Relaxed structures: amorphous As38Se47Te15

A learned potential made each cell by melting and quenching, and DFT then relaxed it at 0 K.

A cell of the glass, with its volume free (As38Se47Te15), relaxed in r2SCAN+rVV10:
100
Lattice="14.5141 0 0 0 14.5141 0 0 0 14.5141" pbc="T T T"
As 12.237 3.917 0.592
As 2.523 10.52 0.579
Se 6.125 3.898 0.794
As 7.468 12.496 1.04
Se 11.332 6.097 1.13
As 4.465 5.612 1.245
As 10.462 10.173 1.15
Se 7.449 0.366 1.272
Se 9.849 12.5 1.345
As 0.283 9.854 1.437
As 1.348 0.511 1.619
As 8.046 7.893 1.641
As 12.258 0.728 2.031
Te 5.618 8.802 2.038
Te 2.476 4.129 2.107
Se 10.91 2.726 2.2
Se 1.363 7.869 2.297
Se 4.561 13.072 2.311
Te 3.561 1.638 2.701
As 2.813 11.508 2.881
Se 14.246 1.735 2.982
Se 9.346 9.317 3.146
Se 1.017 13.099 3.064
Se 5.124 6.661 3.321
As 6.576 12.086 3.344
As 12.051 5.939 3.465
Se 12.514 8.269 3.904
Se 11.297 14.285 4.029
As 0.328 8.174 4.512
Se 7.614 13.807 4.637
Te 9.708 6.19 4.656
Se 0.465 5.943 5.327
Se 1.833 2.716 5.395
Se 9.146 3.81 5.422
Se 4.799 4.204 5.614
Se 4.411 9.87 5.569
As 12.941 0.245 5.725
As 2.361 0.393 5.874
Se 10.158 11.16 5.888
Se 12.743 2.644 6.087
As 7.886 11.914 6.169
Te 6.627 8.934 6.485
Te 2.824 6.371 6.586
Se 4.651 0.532 6.689
Se 13.299 11.502 6.66
As 6.647 5.144 6.979
As 0.336 2.87 7.309
Se 2.037 11.987 7.323
As 4.212 2.764 7.491
Se 11.318 14.435 7.489
As 10.04 3.694 7.665
Se 1.626 8.477 7.663
Se 11.915 7.468 7.8
As 9.515 7.565 7.766
As 3.445 10.059 7.789
As 11.269 12.033 7.839
Se 1.015 0.651 7.943
Te 8.202 1.799 7.933
Te 5.353 7.08 8.325
Se 8.007 12.807 8.397
As 0.155 11.19 8.611
As 5.853 11.67 8.694
As 6.294 3.448 8.753
Se 8.902 5.489 8.929
Te 3.28 5.047 9.564
Se 9.402 8.935 9.763
Se 12.94 2.931 10.045
As 11.82 8.588 9.954
Se 13.982 13.037 10.045
Se 0.197 7.588 10.233
Se 4.56 13.046 10.254
Se 6.266 10.086 10.468
Se 10.444 0.798 10.94
As 0.236 4.176 10.984
Se 2.485 10.168 11.087
As 2.805 7.757 11.262
Se 1.974 1.259 11.356
As 4.359 1.688 11.355
Se 11.354 6.755 11.493
As 6.197 5.809 11.673
As 4.579 11.184 11.818
As 13.528 11.398 11.764
As 13.658 6.276 11.854
Te 10.901 11.372 12.033
As 12.259 1.853 12.081
Te 4.078 4.242 12.236
Te 7.704 13.394 12.156
Se 5.117 7.75 12.554
As 10.205 13.818 12.82
Te 0.944 2.816 13.144
Se 10.964 3.655 13.077
Se 4.705 0.628 13.475
As 7.081 1.05 13.484
Se 2.221 6.981 13.537
Te 1.978 12.727 13.755
Se 13.939 12.72 13.755
Te 7.648 5.366 13.888
Se 13.583 8.945 14.076
As 14.437 6.717 14.189
Se 8.737 9.232 14.24

A cell of the glass, with its volume free (As38Se47Te15), relaxed in r2SCAN+rVV10:
100
Lattice="14.4435 0 0 0 14.4435 0 0 0 14.4435" pbc="T T T"
As 10.917 5.854 0.016
Te 6.719 6.734 0.037
As 8.402 13.787 0.243
Se 7.775 9.276 0.309
Te 13.992 3.53 0.485
Se 3.218 11.418 0.585
Se 5.245 1.119 0.828
As 11.256 8.119 0.948
As 6.742 3.001 1.001
Te 1.272 0.673 1.122
Se 13.633 11.586 1.11
Se 10.748 2.395 1.165
Se 3.083 7.603 1.221
Se 6.846 12.31 1.3
As 11.945 0.327 1.566
Se 10.092 13.301 1.906
As 9.041 8.391 2.079
As 5.151 6.765 2.154
As 1.009 10.612 2.391
As 5.664 13.966 2.615
As 11.543 5.012 3.033
Se 12.182 7.317 3.045
Se 9.768 10.461 3.112
Te 5.834 9.016 3.379
As 1.768 12.734 3.486
Se 2.127 4.12 3.639
Se 9.174 4.839 3.615
Se 7.502 0.47 3.845
As 12.542 11.837 4.103
Se 13.933 9.9 4.177
As 4.295 3.488 4.489
Se 14.282 13.444 4.741
Se 3.933 1.108 4.837
As 13.526 2.268 4.772
Se 2.18 7.907 4.807
Se 3.184 11.658 5.072
As 8.598 6.541 5.214
Te 12.707 4.734 5.349
As 4.523 7.729 5.349
As 10.042 9.59 5.346
Te 11.568 0.845 5.828
As 6.182 1.149 5.778
As 1.506 4.516 5.975
As 2.014 9.891 6.244
Se 7.208 4.921 6.295
Te 7.727 10.368 6.332
Se 11.455 11.329 6.254
Se 0.666 2.311 6.589
As 10.141 2.873 6.746
Se 3.782 4.217 6.755
Se 4.312 9.434 7.04
As 8.341 13.013 7.009
Se 10.257 6.574 7.098
Se 5.961 13.527 7.065
Se 8.654 1.368 7.898
As 6.365 6.329 8.064
Se 14.192 6.866 8.242
Se 14.397 13.642 8.173
Se 11.532 3.659 8.619
Te 8.585 7.789 8.556
As 12.044 13.347 8.763
As 1.501 5.41 9.086
Se 8.79 12.138 9.23
Te 6.025 2.35 9.34
Se 3.203 7.115 9.372
As 13.459 9.866 9.362
Se 1.388 10.472 9.523
As 2.102 1.524 9.824
Se 3.114 13.694 9.793
Te 7.115 4.731 10.069
Te 5.363 10.502 10.11
As 10.327 2.302 10.16
As 0.859 12.739 10.212
As 12.973 6.409 10.324
Se 11.958 0.52 10.527
Se 12.456 11.73 10.58
Se 3.817 2.923 10.772
As 8.556 13.917 10.874
Se 6.084 8.275 11.048
Se 0.444 5.243 11.252
Se 6.178 14.018 11.379
As 13.314 8.601 11.494
As 3.968 7.037 11.643
Se 0.757 1.431 11.842
Te 10.715 9.079 11.752
Se 11.394 3.287 12.147
Te 9.92 6.467 12.101
As 5.745 11.871 12.345
Se 2.696 8.933 12.356
Te 9.203 12.178 12.749
Te 3.238 12.673 12.689
Se 7.943 3.102 13.311
As 9.966 1.806 13.41
As 2.539 1.771 13.475
Se 12.474 14.285 13.711
Se 13.282 5.875 13.93
As 0.164 13.232 14.066
As 4.12 9.264 14.279
Se 2.003 3.992 14.387
Se 5.156 4.403 14.413

A cell of the glass, with its volume free (As38Se47Te15), relaxed in r2SCAN+rVV10:
100
Lattice="14.4616 0 0 0 14.4616 0 0 0 14.4616" pbc="T T T"
Te 4.911 8.136 0.033
As 10.726 1.699 0.128
As 12.455 12.928 0.504
Se 2.089 0.599 0.553
As 14.019 10.004 0.62
Te 0.323 2.344 0.923
Se 5.446 3.42 1.027
As 12.908 6.908 1.103
Se 9.818 14.122 1.185
Se 5.848 14.226 1.231
Te 2.744 6.956 1.319
Te 8.121 3.46 1.505
Se 11.939 10.761 1.554
As 5.165 11.932 1.586
Te 6.878 7.223 1.798
Se 11.031 2.901 2.109
Se 14.03 5.482 2.674
Se 11.35 7.633 2.863
Se 0.021 14 3.056
Se 2.42 3.634 3.151
As 4.905 4.006 3.279
Se 3.556 12.464 3.347
Te 6.39 9.152 3.714
As 2.815 10.226 3.729
Se 0.419 10.496 3.655
Se 7.996 12.59 3.657
As 11.859 5.488 3.825
As 8.775 10.312 3.927
As 2.779 1.388 3.985
As 13.476 1.432 4.166
Te 7.95 3.569 4.234
Te 11.132 0.307 4.43
Se 5.102 1.927 4.518
Se 8.147 6.079 4.633
Se 4.048 6.62 4.905
As 0.128 12.542 4.973
Te 11.995 12.371 5.61
As 6.22 6.878 6.046
As 8.265 12.991 6.027
Se 12.427 5.976 6.12
As 1.988 2.217 6.208
As 2.296 7.728 6.175
As 2.75 10.178 6.224
As 11.455 8.151 6.308
Se 8.706 10.575 6.341
Se 5.892 13.473 6.328
Se 14.319 1.004 6.416
Se 13.387 9.501 6.807
Te 5.266 9.946 6.868
Se 5.879 4.944 7.448
As 5.604 1.018 7.68
Te 3.039 0.41 7.808
Se 9.577 4.001 8.038
Se 8.407 7.58 8.155
Se 8.908 0.472 8.459
Se 13.339 3.505 8.476
As 1.468 5.625 8.534
Se 2.916 7.534 8.482
As 10.76 7.501 8.653
As 5.101 11.71 8.855
Se 13.485 12.31 8.885
As 7.746 5.351 8.951
As 12.418 1.357 9.094
As 13.237 9.948 9.225
Se 7.464 11.595 9.348
Se 10.84 9.744 9.536
As 9.039 2.487 9.822
Se 14.182 6.64 9.795
Se 5.571 0.273 10.038
Se 0.059 0.859 10.153
As 2.121 10.551 10.268
As 7.776 13.836 10.303
Te 2.677 4.179 10.507
As 13.021 4.673 10.555
Se 4.471 10.267 10.705
Se 11.106 2.037 11.01
Se 2.153 12.812 11.062
As 14.209 13.105 11.089
Se 9.304 5.297 11.685
Se 7.084 8.419 11.804
Se 5.942 4.851 11.929
As 0.429 3.657 11.955
As 3.855 6.027 12.215
As 11.158 6.733 12.417
Te 1.683 9.001 12.367
As 8.931 9.877 12.477
Te 13.408 9.179 12.581
Se 11.298 12.507 12.765
Te 3.379 1.326 12.894
As 7.572 6.342 13.003
Se 0.614 5.645 13.284
As 5.186 13.889 13.389
As 9.129 13.218 13.519
Se 13.009 1.209 13.79
Se 10.004 8.267 13.911
Se 3.816 12.029 14.021
As 2.737 4.871 14.169
Se 11.56 5.285 14.299
Se 8.086 11.146 14.376
Se 0.25 12.178 14.371

A cell of the glass, with its volume free (As38Se47Te15), relaxed in r2SCAN+rVV10:
100
Lattice="14.4658 0 0 0 14.4658 0 0 0 14.4658" pbc="T T T"
Te 1.339 5.3 0.035
As 10.698 7.587 0.285
As 9.169 4.305 0.466
Se 9.252 1.731 0.594
As 10.461 10.025 0.667
Se 6.496 12.724 0.823
As 3.513 13.68 0.883
Se 8.593 6.934 1.044
Se 1.604 0.798 1.059
As 3.284 2.535 1.082
As 1.588 8.41 1.118
Se 1.187 10.909 1.267
Te 4.886 6.396 1.403
As 13.627 2.756 1.882
Se 4.88 0.87 1.96
Se 14.067 7.745 2.302
Te 13.498 13.208 2.341
Te 11.694 4.481 2.496
Se 12.209 0.92 2.56
Se 3.417 8.084 2.716
Te 2.955 11.873 2.818
Se 11.273 9.706 2.924
As 7.594 9.866 2.874
As 6.763 12.229 3.205
Se 9.11 12.79 3.435
As 2.267 5.106 4.016
As 0.875 13.847 4.185
Se 6.554 8.233 4.251
As 9.482 10.566 4.296
As 0.418 8.057 4.557
Se 9.946 1.703 4.805
Se 2.318 2.852 4.945
As 11.125 3.783 4.996
Se 9.065 5.117 5.014
Se 6.285 2.453 5.055
Se 0.27 5.742 5.205
Se 0.677 11.851 5.542
Se 3.994 5.845 5.551
Se 12.766 8.605 5.567
As 4.32 12.06 5.675
Se 13.848 0.616 5.761
As 5.884 0.318 6.049
Se 3.424 9.844 5.967
As 8.351 2.499 6.449
As 5.702 9.081 6.388
Se 6.559 11.326 6.4
As 3.742 3.695 6.69
Se 11.528 12.345 6.841
Te 9.85 6.694 6.873
As 13.818 13.165 7.141
Se 7.824 0.331 7.496
Se 3.969 0.77 7.484
As 13.519 9.513 7.695
As 3.194 12.953 7.728
Se 13.232 3.822 7.869
As 6.919 6.468 8.194
Se 0.679 7.858 8.287
Te 10.876 2.913 8.435
Te 1.939 4.36 8.607
As 0.387 2.242 8.711
Se 11.44 8.78 8.75
As 10.095 5.289 9.149
Se 7.747 8.532 9.19
As 11.541 12.107 9.245
Te 4.868 11.804 9.355
Se 9.147 12.097 9.514
Se 7.798 4.721 9.605
Te 4.666 6.482 9.697
As 2.194 9.131 9.704
Se 11.905 14.422 9.942
Se 1.095 11.323 9.981
Te 5.906 1.173 10.364
As 5.829 8.65 10.684
As 14.141 14.276 10.918
Se 14.356 2.207 11.085
Te 12.119 9.25 11.212
As 3.064 11.961 11.298
Se 2.661 14.344 11.25
Te 8.398 1.575 11.511
Se 13.695 5.384 11.458
As 9.141 11.193 11.768
As 1.57 5.858 11.939
Te 10.236 7.229 12.088
Se 6.826 11.774 12.096
Te 1.46 8.495 12.164
As 12.272 12.146 12.548
As 4.639 0.524 12.598
Se 10.398 4.664 12.703
Se 6.946 7.713 12.659
Se 10.104 12.969 13.143
Se 3.835 2.714 13.173
Se 13.765 13.855 13.307
As 4.68 7.691 13.53
As 13.125 5.045 13.786
As 7.232 1.833 13.855
Se 13.044 2.647 14.012
Se 6.914 4.245 14.042
Se 4.522 9.995 14.245
Se 12.662 10.325 14.17
As 6.853 10.572 14.215

A cell of the glass, with its volume free (As38Se47Te15), relaxed in r2SCAN+rVV10:
100
Lattice="14.3272 0 0 0 14.3272 0 0 0 14.3272" pbc="T T T"
As 6.038 8.743 0.1
Se 6.433 6.336 0.237
Se 12.718 5.387 0.277
Se 8.897 3.877 0.57
Te 0.617 11.653 0.632
As 12.901 13.94 0.79
As 3.609 0.277 0.882
Te 2.865 7.331 1.014
As 10.138 2.151 1.709
As 13.594 3.545 1.651
Se 13.841 8.312 1.692
Se 7.052 0.5 1.782
As 4.841 5.885 1.986
Se 2.213 13.083 2.187
As 11.676 10.734 2.316
As 7.567 12.558 2.492
Se 3.885 1.877 2.727
As 14.08 10.416 2.837
Te 11.27 13.31 2.805
Te 8.819 7.004 2.939
Se 11.58 3.74 2.996
Se 0.557 4.977 3.18
As 13.123 6.648 3.349
Se 7.142 3.588 3.379
As 5.244 7.91 3.446
Se 2.834 8.314 3.404
Se 5.525 11.753 3.52
As 8.754 9.534 3.685
As 6.082 1.42 3.754
Te 0.427 1.511 3.872
Se 11.041 9.833 4.445
Se 8.419 13.119 4.777
As 12.489 2.028 5.018
Te 0.193 13.221 5.067
Te 9.728 5.738 5.189
Se 13.782 7.449 5.524
Se 4.23 4.991 5.644
Se 5.626 6.916 5.605
As 7.723 4.045 5.727
As 6.654 11.801 5.666
Se 7.712 9.538 5.833
Se 9.163 2.097 5.888
As 0.322 5.31 6.29
Se 12.729 3.834 6.634
As 13.131 0.226 6.794
Se 11.472 12.871 6.768
Se 3.35 13.296 6.827
Se 2.283 2.419 6.888
Te 2.349 9.706 6.958
Te 14.112 10.762 6.991
As 3.495 5.069 7.979
As 8.667 7.234 8.016
As 3.789 0.935 8.203
As 8.881 1.671 8.275
Se 8.463 13.599 8.473
As 0.613 2.201 8.633
Se 14.192 6.034 8.573
As 3.101 11.628 8.585
Se 8.251 4.897 8.704
Se 10.984 7.021 8.758
Se 11.199 1.486 8.918
Se 4.657 6.977 8.975
Se 10.787 10.426 8.988
Se 5.293 10.794 8.974
As 10.801 13.306 9.08
Se 4.997 3.579 9.176
Te 14.163 12.574 9.633
As 1.102 4.366 9.843
Se 7.736 8.527 9.857
Se 2.202 0.941 10.033
As 10.328 5.046 9.96
As 12.996 10.289 10.162
Se 5.56 14.193 10.571
As 5.41 5.401 10.692
Te 1.779 8.427 10.791
As 9.708 9.408 10.942
As 5.525 11.792 11.259
Se 8.725 11.546 11.423
As 8.691 2.312 11.478
Se 13.724 3.854 11.478
Se 9.295 5.874 11.998
Se 3.208 11.973 11.957
Se 5.204 8.851 12.138
Te 13.979 14.128 12.057
Se 3.355 5.294 12.2
Se 6.545 3.058 12.281
Te 14.009 7.654 12.339
As 6.069 0.711 12.818
As 3.02 9.69 12.786
Te 12.379 10.636 12.814
Se 8.473 0.354 12.887
As 10.19 3.805 12.878
As 11.721 13.197 13.029
As 0.368 5.259 13.22
As 8.601 11.355 13.857
Se 1.994 1.711 14.067
Te 3.775 3.661 14.144
Se 8.43 8.917 14.061
Se 6.364 12.013 14.196
Se 11.749 1.741 14.311

A cell of the glass, with its volume free (As38Se47Te15), relaxed in r2SCAN+rVV10:
100
Lattice="14.4732 0 0 0 14.4732 0 0 0 14.4732" pbc="T T T"
As 7.242 1.812 0.135
As 0.464 11.861 0.636
Te 13.757 2.896 0.894
As 9.431 6.669 0.954
As 2.659 9.257 1.112
Se 8.952 13.645 1.147
As 6.25 3.765 1.444
Se 5.979 8.536 1.617
Se 0.304 9.662 1.587
As 10.1 3.78 1.723
Te 1.059 4.792 1.778
Se 3.695 11.39 1.76
As 8.198 11.437 1.793
As 4.806 6.623 2.459
Se 10.384 10.794 2.565
As 10.801 13.298 2.704
Te 0.395 13.553 2.722
Se 11.706 5.148 2.829
Se 10.989 1.752 2.903
Se 8.082 4.195 2.98
Se 2.831 7.913 3.136
Te 8.875 7.92 3.157
Se 5.764 0.931 3.53
As 3.563 1.195 3.922
As 8.921 1.278 4.063
As 3.288 11.06 4.1
As 11.235 7.45 4.162
As 0.585 4.161 4.318
As 13.179 12.069 4.264
Se 5.87 6.316 4.638
Se 9.551 13.511 4.755
As 2.999 4.518 4.902
Se 5.512 11.373 4.94
Se 14.449 10.246 5.079
Te 13.839 1.465 5.265
Te 2.541 13.415 5.274
Se 13.96 5.967 5.427
Te 10.869 10.04 5.568
As 12.052 4.477 5.811
Se 3.434 2.448 6.061
Se 10.35 6.24 6.09
As 4.454 7.578 6.095
Se 8.438 9.845 6.064
Se 9.195 2.393 6.203
As 6.742 2.677 6.22
Te 12.971 13.535 6.472
Se 2.781 5.896 6.823
Se 6.184 0.403 6.886
As 4.395 12.222 6.931
As 0.776 11.572 7.122
Se 2.937 10.323 7.421
Te 0.233 2.724 7.567
Se 6.142 7.21 7.789
Se 12.492 3.856 8.188
Se 13.893 10.091 8.449
Se 6.429 3.414 8.543
Te 11.129 7.915 8.557
As 8.757 10.215 8.552
Se 10.586 11.74 8.644
Se 7.15 12.057 9.113
As 9.016 13.592 9.109
As 6.486 1.093 9.194
As 5.12 8.722 9.366
Te 1.101 13.34 9.519
Te 9.074 6.41 9.615
Se 9.786 2.896 10.041
Se 3.019 7.683 9.969
Se 1.238 4.786 10.076
Se 4.278 0.85 10.186
As 3.583 5.348 10.427
As 13.817 11.452 10.434
As 2.883 11.696 10.632
As 13.559 7.241 10.826
Se 11.881 9.027 10.875
As 11.06 1.104 11.131
Te 8.479 8.833 11.282
As 6.1 7.746 11.409
Se 9.396 13.826 11.48
Se 12.278 5.361 11.668
Se 1.128 10.422 11.747
Se 1.267 1.823 12.104
As 5.252 14.05 12.068
As 9.207 3.737 12.203
Se 7.089 2.534 12.343
As 1.004 4.243 12.441
As 7.144 11.06 12.433
Se 5.156 9.689 12.552
Se 3.264 12.858 12.704
Se 3.285 5.003 12.818
Te 13.505 14.155 13.02
Se 14.392 7.665 13.072
Se 10.762 2.145 13.27
As 12.696 6.166 13.947
Se 6.468 5.296 14.037
Se 8.662 10.285 14.164
Se 11.101 7.978 14.272
Te 4.89 0.657 14.444
As 0.866 1.028 14.384
As 7.328 7.505 14.355
Se 12.646 12.147 14.428
